Relaxed structures: P6/mmm NbB2(10-11) on Pm-3m Ni3Si(110)

4 cells of NbB2(10-11) on 3 of Ni3Si(110), with [1-210] along [1-11]; the film is strained by −0.8% and −3.3% in the plane and +1.1% along its normal. The learned potential PET-MAD placed the film on the substrate, for up to three pairs of terminations. DFT then relaxed up to 6 Å on each side of the interface, with the rest of the substrate held and the rest of the film rigid, and the same atoms of each slab alone.

The interface (48 B, 24 Nb, 45 Ni and 15 Si atoms), relaxed in r2SCAN+rVV10:
132
Lattice="3.4579 4.8902 0 -6.9158 4.8902 0 0 0 38.4" pbc="T T F"
Ni -0.001 0.004 7.389
Ni -3.458 4.894 7.389
Ni -0.001 4.894 7.389
Si -3.457 2.448 7.487
Si 0.001 2.448 7.487
Si -3.457 7.338 7.487
Ni -1.729 1.234 8.497
Ni -1.73 3.662 8.496
Ni 1.728 3.662 8.496
Ni -5.187 6.124 8.497
Ni -1.729 6.124 8.497
Ni -1.73 8.552 8.496
Si 0.002 0.002 9.752
Ni -3.458 2.447 9.803
Ni 0 2.447 9.803
Si -3.456 4.892 9.752
Si 0.002 4.892 9.752
Ni -3.458 7.337 9.803
Ni -5.187 3.673 10.977
Ni -1.729 3.673 10.977
Ni 1.729 3.673 10.977
Ni -5.187 6.108 10.977
Ni -1.729 6.108 10.977
Ni 1.728 6.108 10.977
Ni 0 0 12.198
Si -3.458 2.445 12.198
Si 0 2.445 12.198
Ni -3.458 4.89 12.198
Ni 0 4.89 12.198
Si -3.458 7.335 12.198
Ni -5.183 3.7 13.409
Ni -1.683 3.671 13.411
Ni -5.185 6.138 13.381
Ni -1.704 6.138 13.389
Ni 1.679 3.688 13.527
Ni 1.689 6.097 13.481
Ni -3.425 2.568 14.629
Si -0.004 4.848 14.631
Si -3.416 4.901 14.589
Si 3.442 4.888 14.594
Ni -3.46 7.379 14.559
Ni -0.05 2.34 14.692
Ni -5.203 6.077 15.787
Ni -1.611 6.15 15.765
Ni -5.228 3.722 15.887
Ni -1.574 3.694 15.889
Ni 1.349 6.096 16.092
Ni 1.312 3.635 16.384
Si -3.564 7.467 16.741
Ni -3.282 5.041 16.881
Si -0.155 1.749 17.032
Si -0.357 7.347 17.157
Ni -0.625 5.174 17.788
Ni -3.103 9.354 17.869
Ni -2.004 3.107 18.122
Ni -4.938 6.441 18.142
Ni 1.725 5.506 18.51
Ni -2.388 6.822 18.542
Ni 0.322 3.179 18.672
Ni -4.289 4.116 18.656
B -1.295 2.285 19.826
B -3.919 5.93 19.806
B 0.377 4.775 19.858
B -2.252 8.425 19.872
Nb -1.958 4.59 20.228
Nb -0.221 7.001 20.249
Nb 0.61 0.907 20.313
Nb -4.535 8.246 20.259
B -0.005 3.204 20.615
B -4.342 4.415 20.61
B 1.726 5.644 20.555
B -2.608 6.854 20.565
B 0.934 2.537 21.973
B -3.387 3.749 21.955
B 2.648 4.984 21.978
B -1.67 6.201 21.963
Nb -1.432 2.377 22.317
Nb 0.297 4.816 22.327
Nb -4.025 6.038 22.314
Nb -2.294 8.479 22.325
B 0.517 0.989 22.678
B 2.252 3.436 22.668
B -2.073 4.655 22.661
B -0.344 7.1 22.659
B -1.16 4.009 24.07
B -5.48 5.232 24.072
B 0.571 6.457 24.07
B -3.753 7.676 24.075
Nb 0.792 2.631 24.442
Nb -3.533 3.854 24.443
Nb 2.521 5.079 24.44
Nb -1.798 6.297 24.441
B -1.574 2.47 24.785
B 0.155 4.915 24.785
B -4.168 6.137 24.785
B -2.439 8.582 24.785
B -0.661 1.824 26.19
B 1.068 4.269 26.19
B -3.255 5.492 26.19
B -1.526 7.937 26.19
Nb -1.311 4.119 26.538
Nb -5.633 5.341 26.538
Nb 0.418 6.564 26.538
Nb -3.904 7.786 26.538
B 0.641 2.737 26.894
B -3.682 3.96 26.894
B 2.37 5.182 26.894
B -1.953 6.405 26.894
B -2.766 3.312 28.298
B -1.037 5.757 28.298
B -5.359 6.98 28.298
B -3.63 9.425 28.298
Nb -0.816 1.934 28.637
Nb 0.913 4.379 28.637
Nb -3.409 5.602 28.637
Nb -1.68 8.047 28.637
B -1.437 4.207 28.995
B -5.759 5.429 28.995
B 0.292 6.652 28.995
B -4.03 7.874 28.995
B -0.552 3.583 30.627
B -4.874 4.806 30.627
B 1.177 6.028 30.627
B -3.145 7.251 30.627
Nb 1.407 2.198 30.651
Nb -2.915 3.42 30.651
Nb 3.136 4.643 30.651
Nb -1.187 5.865 30.651
B -0.904 1.997 31.056
B 0.825 4.442 31.056
B -3.498 5.665 31.056
B -1.769 8.11 31.056

The strained slab of P6/mmm NbB2(10-11) alone (48 B and 24 Nb atoms), relaxed in r2SCAN+rVV10:
72
Lattice="3.4579 4.8902 0 -6.9158 4.8902 0 0 0 25.6" pbc="T T F"
B -1.381 2.339 7.229
B 0.348 4.785 7.229
B -3.974 6.007 7.229
B -2.245 8.452 7.229
Nb 0.614 0.929 7.643
B -0.009 3.203 7.61
Nb 2.343 3.374 7.643
B -4.332 4.426 7.609
Nb -1.98 4.597 7.643
B 1.72 5.649 7.609
B -2.603 6.871 7.609
Nb -0.251 7.042 7.643
B 0.882 2.573 9.29
B -3.44 3.796 9.29
B 2.611 5.018 9.29
B -1.712 6.241 9.29
Nb -1.461 2.397 9.654
Nb 0.268 4.842 9.654
Nb -4.055 6.064 9.654
Nb -2.326 8.509 9.654
B 0.493 1.014 9.978
B 2.222 3.46 9.978
B -2.1 4.682 9.978
B -0.371 7.127 9.978
B -1.169 4.023 11.382
B -5.491 5.246 11.382
B 0.56 6.468 11.383
B -3.762 7.691 11.383
Nb 0.789 2.639 11.752
Nb -3.534 3.862 11.752
Nb 2.517 5.085 11.752
Nb -1.805 6.307 11.752
B -1.583 2.482 12.097
B 0.146 4.927 12.097
B -4.176 6.15 12.097
B -2.447 8.595 12.097
B -0.669 1.837 13.503
B 1.06 4.282 13.503
B -3.263 5.504 13.503
B -1.534 7.949 13.503
Nb -1.319 4.131 13.851
Nb -5.642 5.354 13.851
Nb 0.41 6.576 13.851
Nb -3.913 7.799 13.851
B 0.633 2.749 14.207
B -3.69 3.972 14.207
B 2.361 5.195 14.207
B -1.961 6.417 14.207
B -2.774 3.324 15.611
B -1.045 5.769 15.611
B -5.367 6.992 15.611
B -3.638 9.437 15.611
Nb -0.824 1.947 15.95
Nb 0.905 4.392 15.95
Nb -3.417 5.614 15.95
Nb -1.689 8.059 15.95
B -1.445 4.219 16.308
B -5.768 5.441 16.308
B 0.284 6.664 16.308
B -4.039 7.886 16.308
B -0.56 3.595 17.94
B -4.883 4.818 17.94
B 1.169 6.04 17.94
B -3.154 7.263 17.94
Nb 1.399 2.21 17.963
Nb -2.924 3.433 17.963
Nb 3.128 4.655 17.963
Nb -1.195 5.878 17.963
B -0.912 2.01 18.369
B 0.817 4.455 18.369
B -3.506 5.677 18.369
B -1.777 8.122 18.369

The interface (48 B, 24 Nb, 45 Ni and 15 Si atoms), relaxed in r2SCAN+rVV10:
132
Lattice="3.4579 4.8902 0 -6.9158 4.8902 0 0 0 38.4" pbc="T T F"
Ni -5.186 4.085 7.098
Ni -1.728 4.085 7.098
Ni 1.73 4.085 7.098
Ni -3.457 2.481 8.078
Ni 0.001 2.481 8.078
Ni -3.457 7.371 8.078
Si 0.001 0.057 8.181
Si -3.457 4.947 8.181
Si 0.001 4.947 8.181
Ni -5.187 6.068 9.207
Ni -1.729 6.068 9.207
Ni 1.728 6.068 9.207
Ni -1.729 3.602 9.374
Ni 1.729 3.602 9.374
Ni -1.729 8.492 9.374
Ni -0.001 0.012 10.54
Si 0.002 2.437 10.517
Ni -3.459 4.903 10.54
Ni -0.001 4.903 10.54
Si -3.455 7.327 10.517
Si 0.002 7.327 10.517
Ni -1.729 1.244 11.719
Ni -5.187 6.135 11.719
Ni -1.729 6.135 11.719
Ni -5.187 3.684 11.768
Ni -1.729 3.684 11.768
Ni 1.729 3.684 11.768
Si 0 0 12.961
Ni -3.458 2.445 12.961
Ni 0 2.445 12.961
Si -3.458 4.89 12.961
Si 0 4.89 12.961
Ni -3.458 7.335 12.961
Ni 1.73 3.716 14.086
Ni -1.728 1.237 14.192
Ni -5.176 3.682 14.198
Ni -1.737 3.665 14.182
Ni -1.751 6.132 14.196
Ni -5.166 6.162 14.258
Si -0.036 2.375 15.41
Ni -6.875 4.923 15.419
Ni -3.449 4.868 15.436
Ni -0.046 4.923 15.356
Si -3.437 7.33 15.403
Si 0.015 7.323 15.426
Ni 1.661 3.555 16.343
Ni -1.669 3.59 16.61
Ni -1.729 8.508 16.649
Ni 1.718 6.038 16.675
Ni -1.818 6.127 16.731
Ni -4.999 6.09 16.864
Si -0.021 5.062 17.688
Si -3.607 9.299 17.667
Ni -3.469 2.483 17.986
Si -3.066 4.817 18.065
Ni -0.064 1.58 18.402
Ni 1.419 3.53 18.584
Ni -3.28 7.132 18.735
Ni -1.169 3.62 18.939
Ni -5.141 4.635 18.896
B -1.2 1.908 20.121
B 0.508 4.366 20.143
B -3.772 5.581 20.144
B -2.022 7.997 20.185
Nb -1.407 5.768 20.543
Nb 1.186 2.052 20.592
Nb -3.158 3.304 20.597
Nb 2.911 4.526 20.566
B 0.941 5.909 20.76
B -3.368 7.125 20.826
B -0.778 3.446 20.905
B -5.095 4.672 20.894
B 0.033 6.553 22.247
B -1.707 4.12 22.264
B -6.022 5.331 22.284
B -4.294 7.779 22.267
Nb -1.065 1.833 22.633
Nb 0.658 4.273 22.628
Nb -3.656 5.501 22.616
Nb -1.946 7.95 22.636
B 1.299 1.992 22.974
B -3.022 3.208 22.974
B 3.025 4.434 22.968
B -1.29 5.664 22.959
B 0.378 2.642 24.372
B -3.942 3.864 24.371
B 2.106 5.086 24.375
B -2.211 6.306 24.375
Nb -1.575 4.022 24.743
Nb -5.893 5.242 24.747
Nb 0.16 6.463 24.731
Nb -4.162 7.687 24.747
B -0.934 1.736 25.086
B 0.795 4.181 25.086
B -3.527 5.404 25.086
B -1.798 7.849 25.086
B -1.847 2.382 26.492
B -0.118 4.827 26.492
B -4.44 6.05 26.492
B -2.711 8.495 26.492
Nb 0.533 2.534 26.84
Nb -3.789 3.756 26.84
Nb 2.262 4.979 26.84
Nb -2.06 6.202 26.84
B -1.42 3.914 27.196
B -5.742 5.136 27.196
B 0.309 6.359 27.196
B -4.013 7.581 27.196
B 0.258 0.894 28.6
B 1.986 3.339 28.6
B -2.336 4.561 28.6
B -0.607 7.006 28.6
Nb -1.691 2.273 28.939
Nb 0.038 4.718 28.939
Nb -4.285 5.94 28.939
Nb -2.556 8.385 28.939
B 0.658 2.444 29.296
B -3.664 3.667 29.296
B 2.387 4.89 29.296
B -1.935 6.112 29.296
B -0.225 3.071 30.928
B -4.547 4.293 30.928
B 1.504 5.516 30.928
B -2.818 6.739 30.928
Nb 0.41 0.788 30.952
Nb 2.138 3.233 30.952
Nb -2.184 4.456 30.952
Nb -0.455 6.901 30.952
B -1.602 2.21 31.358
B 0.127 4.655 31.358
B -4.196 5.878 31.358
B -2.467 8.323 31.358

The interface (48 B, 24 Nb, 45 Ni and 15 Si atoms), relaxed in r2SCAN+rVV10:
132
Lattice="3.4579 4.8902 0 -6.9158 4.8902 0 0 0 38.4" pbc="T T F"
Ni -5.185 3.703 7.354
Ni -1.727 3.703 7.354
Ni 1.731 3.703 7.354
Ni -5.186 6.084 7.355
Ni -1.728 6.084 7.355
Ni 1.73 6.084 7.355
Si 0.003 0.003 8.412
Si -3.455 4.893 8.412
Si 0.003 4.893 8.412
Ni -3.457 2.448 8.495
Ni 0.001 2.448 8.495
Ni -3.457 7.338 8.495
Ni -1.729 1.224 9.715
Ni -5.186 3.669 9.716
Ni -1.728 3.669 9.716
Ni 1.73 3.669 9.716
Ni -5.187 6.115 9.715
Ni -1.729 6.115 9.715
Ni 0 0.001 10.908
Si -3.455 2.446 10.908
Si 0.002 2.446 10.908
Ni -3.458 4.891 10.908
Ni 0 4.891 10.908
Si -3.455 7.337 10.908
Ni -1.729 1.223 12.128
Ni -5.187 3.668 12.128
Ni -1.729 3.668 12.128
Ni 1.729 3.668 12.128
Ni -5.187 6.113 12.128
Ni -1.729 6.113 12.128
Ni 0.012 2.441 13.341
Si -3.47 4.894 13.287
Si 0.015 4.901 13.315
Si 3.452 4.881 13.335
Ni -3.446 2.448 13.365
Ni -3.479 7.322 13.373
Ni -5.199 3.684 14.54
Ni -1.699 3.71 14.505
Ni -1.68 1.247 14.601
Ni 1.707 3.664 14.609
Ni -1.726 6.14 14.554
Ni -5.241 6.142 14.668
Ni -3.486 4.933 15.682
Ni 0.047 4.967 15.747
Si -3.417 2.45 15.769
Si -0.024 2.412 15.791
Si -3.534 7.332 15.824
Ni -3.475 9.721 15.814
Ni -1.691 3.72 16.849
Ni -1.759 6.144 16.983
Ni -1.759 8.483 16.977
Ni -1.526 1.192 17.18
Ni 1.493 3.562 17.159
Ni -5.628 6.05 17.73
Si -3.604 4.827 17.884
Si -0.054 5.136 18.034
Si -3.601 9.245 18.111
Ni -3.254 2.567 18.19
Ni -3.392 6.988 18.543
Ni -0.493 2.94 18.683
B -2.036 2.123 19.828
B -4.63 5.821 19.795
B -0.293 4.584 20.001
B -2.881 8.308 19.98
Nb 1.67 3.226 20.268
Nb -2.676 4.427 20.312
Nb -0.971 6.873 20.338
Nb -0.063 0.791 20.358
B -5.017 4.299 20.549
B -0.728 3.051 20.65
B 1.038 5.499 20.586
B -3.319 6.733 20.599
B 0.219 2.415 22.022
B -4.109 3.634 21.992
B 1.939 4.854 22.018
B -2.397 6.075 22.026
Nb -2.145 2.25 22.384
Nb -0.434 4.7 22.393
Nb -4.744 5.924 22.374
Nb -3.01 8.347 22.384
B -0.199 0.865 22.731
B 1.538 3.312 22.713
B -2.799 4.531 22.721
B -1.064 6.98 22.723
B -1.873 3.878 24.124
B -6.193 5.101 24.126
B -0.144 6.329 24.13
B -4.465 7.549 24.124
Nb 0.079 2.498 24.497
Nb -4.25 3.729 24.483
Nb 1.802 4.948 24.491
Nb -2.513 6.166 24.498
B -2.288 2.34 24.839
B -0.559 4.785 24.839
B -4.881 6.008 24.839
B -3.152 8.453 24.839
B -1.375 1.695 26.245
B 0.354 4.14 26.245
B -3.968 5.362 26.245
B -2.239 7.808 26.245
Nb -2.024 3.989 26.593
Nb -6.347 5.212 26.593
Nb -0.295 6.434 26.593
Nb -4.618 7.657 26.593
B -0.073 2.608 26.949
B -4.395 3.83 26.949
B 1.656 5.053 26.949
B -2.666 6.275 26.949
B 0.843 1.96 28.353
B -3.479 3.183 28.353
B 2.572 4.405 28.353
B -1.75 5.628 28.353
Nb -1.529 1.805 28.692
Nb 0.2 4.25 28.692
Nb -4.123 5.473 28.692
Nb -2.394 7.918 28.692
B -2.15 4.077 29.049
B -6.473 5.3 29.049
B -0.421 6.522 29.049
B -4.744 7.745 29.049
Nb 0.693 2.068 30.705
Nb -3.629 3.291 30.705
B -1.265 3.453 30.682
Nb 2.422 4.513 30.705
B -5.588 4.676 30.682
Nb -1.9 5.736 30.705
B 0.464 5.899 30.682
B -3.859 7.121 30.682
B -1.618 1.868 31.111
B 0.111 4.313 31.111
B -4.211 5.536 31.111
B -2.482 7.981 31.111
